Hexagonal ScIn2P2Bi from first principles

This crystal was built from ScIn2P2As (P-6m2; itself a randomly generated crystal) by replacing As by Bi.

How was it computed?
We optimised the atoms and lattice with plane-wave PBE+D3(BJ) in VASP, keeping the symmetry.

Computing times, on virtual CPUs of a shared server
Method | k-points | One run
PBE+D3(BJ) (VASP) | 10×10×4 | 3.5 min on 1 CPU
rSCAN (VASP) | 10×10×4 | 8.7 min on 2 CPUs
One run is the wall time to compute the 6-atom cell from scratch, at fixed geometry with those k-points, plus any analysis of its bands, orbitals and charges, which differs between methods.

A machine-learned potential finds that this structure, once disturbed, distorts and gains at least 355 meV per atom. The density of states is a broadened average over interpolated bands, and can be 20% or more from the value at the Fermi level itself. The formation energy's elemental references include orthorhombic P.

Where are the atoms?
The crystal is hexagonal, P-6m2 (No. 187), with a = 4.656 Å, c = 9.418 Å. Its sites are P 2i (2/3, 1/3, 0.211); Sc 1f (2/3, 1/3, 1/2); Bi 1b (0, 0, 1/2); In 2g (0, 0, 0.162).

What does the calculation predict?
Property | PBE+D3(BJ)
Formation energy (eV/atom) | 0.128
Volume per atom (Å³) | 29.47
Density of states at E_F (states/eV per atom) | 0.60

It has no band gap in PBE+D3(BJ).

What is known of its stability?
In PBE+D3(BJ) it is unstable against its elements.